Relaxed structures: F-43m GaAs(110) on Fm-3m Li3Sb(110)

4 cells of GaAs(110) on 3 of Li3Sb(110), with [1-10] along [1-1-2]; the film is strained by +0.0% and +0.0% in the plane and +0.1% along its normal. The learned potential PET-MAD placed the film on the substrate, for up to three pairs of terminations. DFT then relaxed up to 6 Å on each side of the interface, with the rest of the substrate held and the rest of the film rigid, and the same atoms of each slab alone.

The interface (48 As, 48 Ga, 90 Li and 30 Sb atoms), relaxed in r2SCAN+rVV10:
216
Lattice="4.6144 6.5257 0 -9.2287 6.5257 0 0 0 60.48" pbc="T T F"
Li 0.006 1.407 7.627
Li -4.608 5.12 7.634
Li 0.006 5.12 7.634
Li -4.608 7.933 7.627
Li 0.006 7.933 7.627
Li -4.608 11.645 7.634
Sb -6.916 6.53 7.687
Sb -2.302 6.53 7.687
Sb 2.312 6.53 7.687
Li -2.3 3.261 7.956
Li -6.914 9.786 7.956
Li -2.3 9.786 7.956
Sb -4.613 3.265 9.86
Sb 0.001 3.265 9.86
Sb -4.613 9.79 9.86
Li -6.921 4.956 9.986
Li -2.307 4.956 9.986
Li 2.308 4.956 9.986
Li -4.617 6.526 9.969
Li -0.003 6.526 9.969
Li 4.611 6.526 9.969
Li -6.92 8.098 9.987
Li -2.306 8.098 9.987
Li 2.308 8.098 9.987
Li 0 1.631 12.252
Li -2.307 3.263 12.252
Li 2.307 3.263 12.252
Li -4.614 4.894 12.252
Li 0 4.894 12.252
Sb -6.921 6.526 12.252
Sb -2.307 6.526 12.252
Sb 2.307 6.526 12.252
Li -4.614 8.157 12.252
Li 0 8.157 12.252
Li -2.307 9.789 12.252
Li -4.614 11.42 12.252
Li 0 0 14.559
Li -2.307 1.631 14.559
Sb -4.614 3.263 14.559
Sb 0 3.263 14.559
Li -6.921 4.894 14.559
Li -2.307 4.894 14.559
Li 2.307 4.894 14.559
Li -4.614 6.526 14.559
Li 0 6.526 14.559
Li -6.921 8.157 14.559
Li -2.307 8.157 14.559
Sb -4.614 9.789 14.559
Li 0 1.631 16.867
Li -2.307 3.263 16.867
Li 2.307 3.263 16.867
Li -4.614 4.894 16.867
Li 0 4.894 16.867
Sb -6.921 6.526 16.867
Sb -2.307 6.526 16.867
Sb 2.307 6.526 16.867
Li -4.614 8.157 16.867
Li 0 8.157 16.867
Li -2.307 9.789 16.867
Li -4.614 11.42 16.867
Li 0 0 19.174
Li -2.307 1.631 19.174
Sb -4.614 3.263 19.174
Sb 0 3.263 19.174
Li -6.921 4.894 19.174
Li -2.307 4.894 19.174
Li 2.307 4.894 19.174
Li -4.614 6.526 19.174
Li 0 6.526 19.174
Li -6.921 8.157 19.174
Li -2.307 8.157 19.174
Sb -4.614 9.789 19.174
Li 0 1.631 21.481
Li -2.307 3.263 21.481
Li 2.307 3.263 21.481
Li -4.614 4.894 21.481
Li 0 4.894 21.481
Sb -6.921 6.526 21.481
Sb -2.307 6.526 21.481
Sb 2.307 6.526 21.481
Li -4.614 8.157 21.481
Li 0 8.157 21.481
Li -2.307 9.789 21.481
Li -4.614 11.42 21.481
Li 0 0 23.788
Li -2.307 1.631 23.788
Sb -4.614 3.263 23.788
Sb 0 3.263 23.788
Li -6.921 4.894 23.788
Li -2.307 4.894 23.788
Li 2.307 4.894 23.788
Li -4.614 6.526 23.788
Li 0 6.526 23.788
Li -6.921 8.157 23.788
Li -2.307 8.157 23.788
Sb -4.614 9.789 23.788
Li 0.016 1.563 25.934
Li -4.653 4.864 25.97
Li -0.037 8.157 25.999
Li -4.579 11.488 26
Li 2.232 3.193 26.145
Li 0.047 4.921 26.096
Sb -6.886 6.548 26.052
Sb -2.329 6.488 26.122
Li -4.604 8.175 26.127
Li -2.291 9.807 26.146
Li -2.247 3.339 26.172
Sb 2.301 6.559 26.16
Sb 0.164 3.046 28.128
Li -0.002 0.094 28.175
Li -4.549 6.138 28.164
Li -0.212 6.842 28.25
Li -7 4.984 28.35
Sb -0.201 9.763 28.276
Sb -4.742 10.097 28.424
Li -2.566 8.201 28.453
Li -2.42 1.845 28.605
Li 2.084 4.942 28.554
Li -6.749 8.129 28.648
Li -2.339 4.691 28.917
As -6.152 6.288 30.52
Ga -3.611 6.742 30.486
As 0.649 6.199 30.577
As -3.666 9.309 30.73
Ga -1.385 10.359 30.672
Ga 0.508 3.721 30.754
As -1.803 3.012 30.875
Ga 2.727 7.192 31.287
As 1.922 2.904 32.595
Ga -7.219 6.991 32.593
Ga -4.994 10.222 32.617
As 4.303 6.142 32.718
As -2.735 6.181 32.729
Ga -0.434 6.992 32.699
As -0.445 9.447 32.744
Ga -2.793 3.752 32.919
Ga 0.803 3.723 34.659
As -6.175 6.186 34.676
As 0.764 6.176 34.681
Ga -3.865 7.006 34.712
Ga 3.075 6.977 34.717
As -3.899 9.447 34.685
Ga -1.603 10.264 34.72
As -1.506 2.895 34.766
As 1.91 2.912 36.699
Ga -2.704 3.728 36.699
As -2.705 6.175 36.699
As 4.217 6.175 36.699
Ga -7.319 6.99 36.699
Ga -0.397 6.99 36.699
As -0.397 9.437 36.699
Ga -5.012 10.253 36.699
As -1.551 2.912 38.698
Ga 0.756 3.728 38.698
As -6.165 6.175 38.698
As 0.756 6.175 38.698
Ga -3.858 6.99 38.698
Ga 3.063 6.99 38.698
As -3.858 9.438 38.698
Ga -1.551 10.253 38.698
As 1.91 2.912 40.697
Ga -2.704 3.728 40.697
As -2.705 6.175 40.697
As 4.217 6.175 40.697
Ga -7.319 6.99 40.697
Ga -0.397 6.99 40.697
As -0.397 9.437 40.697
Ga -5.012 10.253 40.697
As -1.551 2.912 42.695
Ga 0.756 3.728 42.695
As -6.165 6.175 42.695
As 0.756 6.175 42.695
Ga -3.858 6.99 42.695
Ga 3.063 6.99 42.695
As -3.858 9.438 42.695
Ga -1.551 10.253 42.695
As 1.91 2.912 44.694
Ga -2.704 3.728 44.694
As -2.705 6.175 44.694
As 4.217 6.175 44.694
Ga -7.319 6.99 44.694
Ga -0.397 6.99 44.694
As -0.397 9.437 44.694
Ga -5.012 10.253 44.694
As -1.551 2.912 46.692
Ga 0.756 3.728 46.692
As -6.165 6.175 46.692
As 0.756 6.175 46.692
Ga -3.858 6.99 46.692
Ga 3.063 6.99 46.692
As -3.858 9.438 46.692
Ga -1.551 10.253 46.692
As 1.89 2.926 48.706
Ga -2.717 3.736 48.673
As -2.725 6.189 48.706
As 4.197 6.189 48.706
Ga -7.332 6.999 48.673
Ga -0.41 6.999 48.673
As -0.418 9.452 48.706
Ga -5.024 10.262 48.673
As -1.543 2.906 50.67
As -6.157 6.169 50.67
As 0.764 6.169 50.67
As -3.85 9.432 50.67
Ga 0.768 3.72 50.771
Ga -3.847 6.983 50.771
Ga 3.075 6.983 50.771
Ga -1.539 10.246 50.771
Ga -3.043 3.959 52.248
Ga -7.657 7.222 52.248
Ga -0.736 7.222 52.248
Ga -5.35 10.485 52.248
As 1.756 3.014 52.924
As -2.858 6.277 52.924
As 4.063 6.277 52.924
As -0.551 9.54 52.924

The strained slab of F-43m GaAs(110) alone (48 As and 48 Ga atoms), relaxed in r2SCAN+rVV10:
96
Lattice="4.6144 6.5257 0 -9.2287 6.5257 0 0 0 35.84" pbc="T T F"
As -1.713 3.033 6.692
As -6.325 6.296 6.693
As 0.597 6.296 6.695
As -4.016 9.557 6.694
Ga 0.411 3.978 7.371
Ga -4.203 7.24 7.37
Ga 2.72 7.24 7.369
Ga -1.893 10.503 7.367
Ga -2.698 3.737 8.844
Ga -7.312 7.001 8.845
Ga -0.392 7.001 8.846
Ga -5.004 10.263 8.845
As 1.911 2.925 8.946
As -2.703 6.186 8.945
As 4.22 6.187 8.945
As -0.395 9.451 8.944
As -1.574 2.941 10.91
Ga 0.74 3.752 10.944
As -6.187 6.205 10.91
As 0.733 6.204 10.91
Ga -3.872 7.015 10.943
Ga 3.048 7.014 10.943
As -3.88 9.468 10.911
Ga -1.566 10.278 10.942
As 1.906 2.929 12.924
Ga -2.708 3.745 12.924
As -2.708 6.192 12.924
As 4.213 6.192 12.924
Ga -7.323 7.008 12.924
Ga -0.401 7.008 12.924
As -0.401 9.455 12.924
Ga -5.016 10.271 12.924
As -1.555 2.929 14.923
Ga 0.752 3.745 14.923
As -6.169 6.192 14.923
As 0.752 6.192 14.923
Ga -3.862 7.008 14.923
Ga 3.059 7.008 14.923
As -3.862 9.455 14.923
Ga -1.555 10.271 14.923
As 1.906 2.929 16.921
Ga -2.708 3.745 16.921
As -2.708 6.192 16.921
As 4.213 6.192 16.921
Ga -7.323 7.008 16.921
Ga -0.401 7.008 16.921
As -0.401 9.455 16.921
Ga -5.016 10.271 16.921
As -1.555 2.929 18.92
Ga 0.752 3.745 18.92
As -6.169 6.192 18.92
As 0.752 6.192 18.92
Ga -3.862 7.008 18.92
Ga 3.059 7.008 18.92
As -3.862 9.455 18.92
Ga -1.555 10.271 18.92
As 1.906 2.929 20.918
Ga -2.708 3.745 20.918
As -2.708 6.192 20.918
As 4.213 6.192 20.918
Ga -7.323 7.008 20.918
Ga -0.401 7.008 20.918
As -0.401 9.455 20.918
Ga -5.016 10.271 20.918
As -1.555 2.929 22.917
Ga 0.752 3.745 22.917
As -6.169 6.192 22.917
As 0.752 6.192 22.917
Ga -3.862 7.008 22.917
Ga 3.059 7.008 22.917
As -3.862 9.455 22.917
Ga -1.555 10.271 22.917
As 1.886 2.943 24.93
Ga -2.721 3.753 24.898
As -2.729 6.206 24.93
As 4.193 6.206 24.93
Ga -7.335 7.016 24.898
Ga -0.414 7.016 24.898
As -0.422 9.469 24.93
Ga -5.028 10.279 24.898
As -1.547 2.923 26.895
As -6.161 6.186 26.895
As 0.76 6.186 26.895
As -3.854 9.449 26.895
Ga 0.764 3.737 26.996
Ga -3.851 7 26.996
Ga 3.071 7 26.996
Ga -1.543 10.263 26.996
Ga -3.047 3.976 28.472
Ga -7.661 7.239 28.472
Ga -0.74 7.239 28.472
Ga -5.354 10.502 28.472
As 1.752 3.032 29.148
As -2.862 6.294 29.148
As 4.059 6.294 29.148
As -0.555 9.557 29.148
